Relaxed surfaces of TiCo2B4 (Immm)

Miller indices refer to the conventional cell with roughly a = 3.0 Å, b = 3.1 Å, c = 12.3 Å. A slab's termination, or an adsorbate's site, needn't be the most stable one. Unless it was free, the lattice is the bulk crystal's, which may come from another functional.

A (112) slab (16 B, 8 Co and 4 Ti atoms), relaxed in r2SCAN:
28
Lattice="4.2828 0 0 -0.0581 6.487 0 0 0 21.5677" pbc="T T F"
B 1.132 1.39 7.473
B -0.004 4.881 7.495
Co 3.127 1.74 7.714
Ti 2.118 5.728 7.729
B 0.046 0.083 7.798
Co 1.032 3.271 8.083
B 3.212 3.697 8.09
B 3.322 0.645 9.326
Co 1.114 1.071 9.498
B 2.196 4.22 9.476
Ti 0.058 5.079 9.805
B 2.197 5.913 10.03
Co 3.295 2.587 10.07
B 1.134 2.985 10.184
B 1.182 6.457 11.384
Co 3.361 0.369 11.497
B 0.118 3.529 11.538
Ti 2.258 4.364 11.763
Co 1.26 1.885 12.07
B 0.119 5.223 12.091
B 3.335 2.31 12.242
B 3.386 5.745 13.478
Co 1.284 6.171 13.485
B 2.328 2.872 13.769
Ti 0.198 3.714 13.838
Co 3.53 1.215 13.854
B 1.242 1.565 14.094
B 2.32 4.561 14.072

A (112) slab with O added as an adsorbate (32 B, 16 Co, 1 O and 8 Ti atoms), relaxed in r2SCAN with the first 28 atoms held:
57
Lattice="4.2246 6.487 0 -4.3409 6.487 0 0 0 21.5677" pbc="T T F"
B -0.004 4.881 6.245
B -3.209 7.877 6.223
B 1.074 7.877 6.223
B -0.062 11.368 6.245
B 0.046 0.083 6.548
Co -1.156 1.74 6.464
Ti -2.165 5.728 6.479
Ti 2.118 5.728 6.479
B -0.012 6.57 6.548
Co -1.214 8.228 6.464
Co 1.032 3.271 6.833
B -1.071 3.697 6.84
Co 0.973 9.758 6.833
B -1.129 10.184 6.84
B -1.019 7.132 8.076
B 3.264 7.132 8.076
B -2.086 4.22 8.226
B 2.196 4.22 8.226
Co -3.227 7.558 8.248
Co 1.056 7.558 8.248
Ti 0.058 5.079 8.555
Ti 0 11.566 8.555
Co -0.987 2.587 8.82
B -2.085 5.913 8.78
B 2.197 5.913 8.78
Co -1.046 9.074 8.82
B 1.134 2.985 8.934
B 1.076 9.472 8.934
B -3.109 6.451 10.132
B 1.179 6.464 10.144
Co 3.296 6.852 10.249
B 0.117 3.54 10.272
Co -0.987 6.864 10.262
B 0.054 10.004 10.296
Ti -2.027 4.364 10.499
Ti 2.258 4.353 10.506
B 0.112 5.224 10.84
Co -3.113 8.371 10.797
B 0.052 11.696 10.837
Co 1.18 8.383 10.861
B -0.93 2.306 10.97
B -1.002 8.772 11.002
B -0.937 5.74 12.188
B 3.385 5.732 12.241
Co -3.053 6.163 12.233
Co 1.302 6.167 12.224
B -1.91 2.894 12.369
B -2.096 9.355 12.413
Co -0.801 1.208 12.632
Ti 0.18 3.73 12.582
Co -0.967 7.666 12.689
Ti 0.118 10.138 12.651
B 2.306 4.544 12.804
B -1.993 4.552 12.792
B -3.142 8.048 12.851
B 1.327 8.024 13.028
O 0.325 8.53 13.848
